Relaxed point defects in Dy6RuCd5 (Cmmm)

Each is one defect in a periodic cell, named by the atoms that it adds and removes. Nearby atoms may have rearranged, and its site needn't be the most stable one. Unless it was free, the lattice is the bulk crystal's, which may come from another functional.

One Dy vacancy (Cd20Dy23Ru4), relaxed in r2SCAN:
47
Lattice="2.5705 -7.7011 -7.4085 2.5705 -7.7011 7.4085 -12.8524 7.7011 0" pbc="T T T"
Dy 0.243 -5.639 -5.727
Dy -7.955 -2.062 -5.727
Cd -2.461 -5.078 -3.873
Cd -5.25 -2.623 -3.873
Cd 2.518 -10.222 -3.614
Cd 0.127 -7.792 -3.577
Cd -7.839 0.091 -3.577
Cd -10.229 2.521 -3.614
Dy -2.542 -7.714 -1.765
Dy -0.034 -5.385 -1.763
Dy -5.056 -5.228 -1.849
Dy -2.655 -2.473 -1.849
Dy -7.678 -2.316 -1.763
Dy -5.169 0.013 -1.765
Dy -0.062 -10.156 -1.688
Dy -7.649 2.455 -1.688
Dy 2.57 -7.701 -1.592
Ru -4.841 -7.718 -0.268
Ru -2.871 0.017 -0.268
Cd -7.732 -4.812 -0.161
Cd 0.021 -2.889 -0.161
Ru 0.027 -7.708 0.02
Ru -7.739 0.007 0.02
Cd 2.589 -10.504 0.057
Cd -2.63 -4.938 0.139
Cd -5.082 -2.763 0.139
Cd -10.3 2.803 0.057
Cd -2.679 -10.365 0.167
Cd -5.032 2.664 0.167
Dy -5.363 -5.604 1.599
Dy -2.349 -2.097 1.599
Dy -2.521 -7.665 1.723
Dy 2.57 -7.701 1.741
Dy -5.191 -0.036 1.723
Dy 0.014 -10.058 1.773
Dy 0.008 -5.307 1.81
Dy -7.719 -2.394 1.81
Dy -7.725 2.357 1.773
Cd -2.719 -4.929 3.501
Cd -4.992 -2.772 3.501
Cd 2.554 -10.3 3.764
Cd 0.2 -7.714 3.841
Cd -7.911 0.013 3.841
Cd -10.265 2.599 3.764
Dy -0.097 -5.249 5.56
Dy -7.614 -2.452 5.56
Dy 2.57 -7.701 6.224

One Ru vacancy (Cd20Dy24Ru3), relaxed in r2SCAN:
47
Lattice="2.5705 -7.7011 -7.4085 2.5705 -7.7011 7.4085 -12.8524 7.7011 0" pbc="T T T"
Dy 2.494 -7.704 -5.673
Dy 0.002 -5.317 -5.66
Dy -7.719 -2.488 -5.566
Cd 2.56 -10.337 -3.685
Cd 0 -7.701 -3.704
Cd -2.56 -5.066 -3.724
Cd -5.129 -2.605 -3.714
Cd -7.711 0 -3.741
Cd -10.294 2.605 -3.714
Dy -0.005 -5.313 -1.759
Dy -5.134 -5.213 -1.842
Dy -7.711 -2.379 -1.758
Dy -2.566 -2.388 -1.759
Dy -7.712 2.379 -1.758
Dy -0.002 -10.085 -1.749
Dy -2.494 -7.698 -1.735
Dy 2.571 -7.706 -1.691
Dy -5.141 0.005 -1.691
Cd -2.614 -10.393 0
Cd 2.587 -10.433 0
Ru -0.039 -7.696 0
Cd -7.668 -5.009 0
Cd -2.595 -4.998 0
Cd -5.139 -2.714 0
Cd 0.024 -2.703 0
Ru -7.711 0 0
Ru -2.532 -0.005 0
Cd -10.284 2.714 0
Cd -5.158 2.732 0
Dy -0.002 -10.085 1.749
Dy -2.494 -7.698 1.735
Dy 2.571 -7.706 1.691
Dy -5.141 0.005 1.691
Dy -0.005 -5.313 1.759
Dy -5.134 -5.213 1.842
Dy -7.711 -2.379 1.758
Dy -2.566 -2.388 1.759
Dy -7.712 2.379 1.758
Cd 2.56 -10.337 3.685
Cd 0 -7.701 3.704
Cd -2.56 -5.066 3.724
Cd -5.129 -2.605 3.714
Cd -7.711 0 3.741
Cd -10.294 2.605 3.714
Dy -7.719 -2.488 5.566
Dy 2.494 -7.704 5.673
Dy 0.002 -5.317 5.66

One Cd vacancy (Cd19Dy24Ru4), relaxed in r2SCAN:
47
Lattice="2.5705 -7.7011 -7.4085 2.5705 -7.7011 7.4085 -12.8524 7.7011 0" pbc="T T T"
Dy 2.49 -7.662 -5.708
Dy -0.026 -5.287 -5.673
Dy -7.701 -2.168 -5.557
Cd 2.521 -10.353 -3.704
Cd -0.022 -7.68 -3.704
Cd -2.59 -5.051 -3.704
Cd -5.085 -2.666 -3.704
Cd -10.338 2.666 -3.704
Dy -7.701 -2.168 -1.851
Dy -7.722 2.168 -1.851
Dy -0.019 -10.099 -1.772
Dy -5.126 -5.329 -1.752
Dy -2.561 -7.716 -1.701
Dy 2.49 -7.662 -1.701
Dy -0.026 -5.287 -1.735
Dy -2.545 -2.414 -1.735
Dy -5.06 -0.039 -1.701
Cd 2.616 -10.388 -0.059
Cd -5.187 2.686 -0.059
Cd -2.605 -10.507 -0.031
Ru -5.141 -7.701 -0.036
Ru 0 -7.701 0
Cd -7.677 -4.895 -0.031
Cd -5.176 -2.806 0.031
Ru -7.711 0 0.036
Ru -2.57 0 0
Cd -10.247 2.806 0.031
Cd -2.616 -5.015 0.059
Cd 0.046 -2.686 0.059
Dy 0.026 -10.115 1.735
Dy -2.49 -7.74 1.701
Dy 2.561 -7.686 1.701
Dy -5.131 -0.015 1.701
Dy 0.019 -5.304 1.772
Dy -7.726 -2.372 1.752
Dy -2.59 -2.397 1.772
Dy -7.697 2.372 1.752
Dy -5.151 -5.533 1.851
Cd 2.59 -10.351 3.704
Cd 0.022 -7.722 3.704
Cd -2.521 -5.049 3.704
Cd -5.161 -2.717 3.704
Cd -7.711 0 3.704
Cd -10.262 2.717 3.704
Dy 0.019 -5.304 5.637
Dy 2.561 -7.686 5.707
Dy -7.726 -2.372 5.656
